Relaxed crystal structures

BiCuOS (P4/nmm), relaxed in HSE06:
{"group": "P4/nmm", "origin": 2, "cell": {"a": 3.856, "c": 8.615}, "sites": [["Bi", "2c", 0.25, 0.25, 0.3536], ["Cu", "2a", 0.75, 0.25, 0], ["O", "2b", 0.75, 0.25, 0.5], ["S", "2c", 0.25, 0.25, 0.8313]]}

CuGa4As3S2 (I-4m2), relaxed in HSE06:
{"group": "I-4m2", "cell": {"a": 3.935, "c": 27.541}, "sites": [["Cu", "2a", 0, 0, 0], ["S", "4f", 0, 0.5, 0.0463], ["Ga", "4e", 0, 0, 0.4065], ["As", "4f", 0, 0.5, 0.6453], ["Ga", "4e", 0, 0, 0.1976], ["As", "2c", 0, 0.5, 0.25]]}

Sr2CuAsS (P63/mmc), relaxed in HSE06:
{"group": "P6_3/mmc", "cell": {"a": 4.276, "c": 15.488}, "sites": [["S", "2a", 0, 0, 0], ["Sr", "4f", "1/3", "2/3", 0.1122], ["Cu", "2b", 0, 0, 0.25], ["As", "2d", "1/3", "2/3", 0.75]]}

Ba2CuAsS (P63/mmc), relaxed in r2SCAN:
{"group": "P6_3/mmc", "cell": {"a": 4.407, "c": 16.758}, "sites": [["S", "2a", 0, 0, 0], ["Ba", "4f", "1/3", "2/3", 0.1134], ["Cu", "2b", 0, 0, 0.25], ["As", "2d", "1/3", "2/3", 0.75]]}

CuCd4PS3 (P3m1), relaxed in HSE06:
{"group": "P3m1", "cell": {"a": 4.142, "c": 14.15}, "sites": [["P", "1b", "1/3", "2/3", 0], ["Cu", "1a", 0, 0, 0.0009], ["Cd", "1b", "1/3", "2/3", 0.1835], ["S", "1c", "2/3", "1/3", 0.2485], ["Cd", "1c", "2/3", "1/3", 0.4269], ["S", "1b", "1/3", "2/3", 0.4899], ["Cd", "1b", "1/3", "2/3", 0.6683], ["S", "1c", "2/3", "1/3", 0.731], ["Cd", "1c", "2/3", "1/3", 0.9083]]}

CuZn4PS3 (P3m1), relaxed in r2SCAN:
{"group": "P3m1", "cell": {"a": 3.88, "c": 12.829}, "sites": [["P", "1b", "1/3", "2/3", 0], ["Cu", "1a", 0, 0, -0.0084], ["Zn", "1b", "1/3", "2/3", 0.1868], ["S", "1c", "2/3", "1/3", 0.2486], ["Zn", "1c", "2/3", "1/3", 0.4298], ["S", "1b", "1/3", "2/3", 0.4895], ["Zn", "1b", "1/3", "2/3", 0.6708], ["S", "1c", "2/3", "1/3", 0.7301], ["Zn", "1c", "2/3", "1/3", 0.9097]]}

CuZn4PS3 (P3m1), relaxed in HSE06:
{"group": "P3m1", "cell": {"a": 3.913, "c": 12.88}, "sites": [["P", "1b", "1/3", "2/3", 0], ["Cu", "1a", 0, 0, -0.0043], ["Zn", "1b", "1/3", "2/3", 0.188], ["S", "1c", "2/3", "1/3", 0.2494], ["Zn", "1c", "2/3", "1/3", 0.431], ["S", "1b", "1/3", "2/3", 0.4904], ["Zn", "1b", "1/3", "2/3", 0.6721], ["S", "1c", "2/3", "1/3", 0.7311], ["Zn", "1c", "2/3", "1/3", 0.9111]]}

CuZn4PS3 (R3m), relaxed in r2SCAN:
{"group": "R3m", "cell": {"a": 3.889, "c": 38.413}, "sites": [["P", "3a", 0, 0, 0], ["Cu", "3a", 0, 0, 0.6638], ["Zn", "3a", 0, 0, 0.0624], ["S", "3a", 0, 0, 0.7501], ["Zn", "3a", 0, 0, 0.8106], ["S", "3a", 0, 0, 0.4968], ["Zn", "3a", 0, 0, 0.5573], ["S", "3a", 0, 0, 0.2435], ["Zn", "3a", 0, 0, 0.3035]]}

CuMg4AsS3 (P3m1), relaxed in HSE06:
{"group": "P3m1", "cell": {"a": 4.105, "c": 13.499}, "sites": [["As", "1b", "1/3", "2/3", 0], ["Cu", "1a", 0, 0, 0.002], ["Mg", "1b", "1/3", "2/3", 0.1985], ["S", "1c", "2/3", "1/3", 0.2539], ["Mg", "1c", "2/3", "1/3", 0.4351], ["S", "1b", "1/3", "2/3", 0.4898], ["Mg", "1b", "1/3", "2/3", 0.6709], ["S", "1c", "2/3", "1/3", 0.7254], ["Mg", "1c", "2/3", "1/3", 0.9059]]}

Mg2CuAsS (P3m1), relaxed in r2SCAN:
{"group": "P3m1", "cell": {"a": 4.12, "c": 7.137}, "sites": [["As", "1b", "1/3", "2/3", 0], ["Cu", "1a", 0, 0, -0.002], ["Mg", "1b", "1/3", "2/3", 0.3714], ["S", "1c", "2/3", "1/3", 0.4794], ["Mg", "1c", "2/3", "1/3", 0.8189]]}
